Relaxed structures from a DFT study of these cases:
- an inhibitor layer of trimethylamine (bound by NMe3 → C3H8N* + ½ H2) on bare Cu(111)
- a full inhibitor layer of trimethylamine (bound by NMe3 → C3H8N* + ½ H2) on bare Cu(111)

They can include metastable forms and reference structures, such as a clean host or a free molecule. Learned potentials proposed many of the starting structures, and made any amorphous part.

A slab (C9Cu108H24N3), relaxed in r2SCAN+rVV10 with the first 54 atoms held:
144
Lattice="13.0813 0 0 -6.5407 11.3288 0 0 0 22.5" pbc="T T F"
Cu 2.907 0 6
Cu 7.267 0 6
Cu 11.628 0 6
Cu 0.727 1.259 6
Cu 5.087 1.259 6
Cu 9.448 1.259 6
Cu -1.454 2.518 6
Cu 2.907 2.518 6
Cu 7.267 2.518 6
Cu 0.727 3.776 6
Cu 5.087 3.776 6
Cu 9.448 3.776 6
Cu -1.454 5.035 6
Cu 2.907 5.035 6
Cu 7.267 5.035 6
Cu -3.634 6.294 6
Cu 0.727 6.294 6
Cu 5.087 6.294 6
Cu -1.454 7.553 6
Cu 2.907 7.553 6
Cu 7.267 7.553 6
Cu -3.634 8.811 6
Cu 0.727 8.811 6
Cu 5.087 8.811 6
Cu -5.814 10.07 6
Cu -1.453 10.07 6
Cu 2.907 10.07 6
Cu 1.454 0 8.056
Cu 5.814 0 8.056
Cu 10.174 0 8.056
Cu -0.727 1.259 8.056
Cu 3.634 1.259 8.056
Cu 7.994 1.259 8.056
Cu 1.454 2.518 8.056
Cu 5.814 2.518 8.056
Cu 10.174 2.518 8.056
Cu -0.727 3.776 8.056
Cu 3.634 3.776 8.056
Cu 7.994 3.776 8.056
Cu -2.907 5.035 8.056
Cu 1.454 5.035 8.056
Cu 5.814 5.035 8.056
Cu -0.727 6.294 8.056
Cu 3.634 6.294 8.056
Cu 7.994 6.294 8.056
Cu -2.907 7.553 8.056
Cu 1.454 7.553 8.056
Cu 5.814 7.553 8.056
Cu -5.087 8.811 8.056
Cu -0.727 8.811 8.056
Cu 3.634 8.811 8.056
Cu -2.907 10.07 8.056
Cu 1.454 10.07 8.056
Cu 5.814 10.07 8.056
Cu 6.536 1.244 10.085
Cu 2.143 1.253 10.119
Cu 10.915 1.269 10.118
Cu -0.006 2.506 10.13
Cu 4.336 2.498 10.108
Cu 8.722 2.523 10.115
Cu 2.184 3.779 10.116
Cu 6.531 3.765 10.075
Cu 10.878 3.766 10.114
Cu 0 4.995 10.12
Cu 4.337 5.02 10.123
Cu 8.724 5.008 10.122
Cu -2.172 6.266 10.108
Cu 2.186 6.267 10.115
Cu 6.534 6.281 10.079
Cu -0.009 7.547 10.077
Cu 4.355 7.542 10.076
Cu 8.714 7.539 10.076
Cu -2.189 8.802 10.085
Cu 2.169 8.799 10.085
Cu 6.539 8.815 10.123
Cu -4.387 10.053 10.115
Cu -0.007 10.058 10.091
Cu 4.357 10.077 10.107
Cu -2.183 11.315 10.076
Cu 2.169 11.312 10.077
Cu 6.54 11.299 10.116
Cu 5.078 1.234 12.134
Cu 9.402 1.208 12.077
Cu 7.223 2.484 12.113
Cu 5.101 3.745 12.102
Cu 7.227 5.027 12.119
Cu 0.703 6.329 12.077
Cu 5.1 6.302 12.121
Cu 9.437 6.303 12.1
Cu -1.458 7.541 12.134
Cu 7.266 7.506 12.119
Cu 2.902 7.578 12.116
Cu -3.612 8.772 12.116
Cu 0.721 8.812 12.132
Cu 5.056 8.786 12.103
Cu -1.451 10.042 12.13
Cu 2.889 10.058 12.136
Cu -3.594 11.298 12.077
Cu 0.702 11.307 12.132
Cu 11.603 0.006 12.157
Cu 0.658 1.185 12.195
Cu 2.89 2.474 12.156
Cu 11.588 2.583 12.191
Cu 0.804 3.74 12.197
Cu -1.434 5.021 12.162
Cu 9.351 3.772 12.251
Cu 2.948 5.091 12.254
Cu 7.297 9.979 12.256
C -0.059 0.37 13.97
C 1.856 3.539 13.974
C -1.834 3.624 13.965
H 11.965 0.292 14.267
H 2.455 2.66 14.259
N 9.802 3.688 14.297
H -1.366 4.575 14.264
N 2.638 4.759 14.3
N -5.925 10.419 14.303
H 2.51 -0.001 14.409
H 9.633 1.596 14.414
H 0.912 5.956 14.404
H 0.352 1.193 14.575
H -1.331 2.851 14.568
H 0.947 3.484 14.593
H 4.44 3.72 14.596
H -3.283 5.771 14.58
H 5.362 9.367 14.598
C 9.351 2.482 14.992
C 1.818 5.756 14.987
C -4.656 10.645 14.995
H 8.264 2.496 15.082
C 3.829 4.47 15.104
C 9.458 4.868 15.096
H 2.374 6.69 15.078
C 6.314 9.529 15.108
H -4.12 9.701 15.099
H 8.374 4.925 15.205
H 4.422 5.381 15.206
H 6.813 8.564 15.216
H 9.809 2.419 15.991
H 1.527 5.394 15.985
H -4.833 11.087 15.988
H 3.544 4.097 16.098
H 9.932 4.816 16.087
H 6.127 9.966 16.1
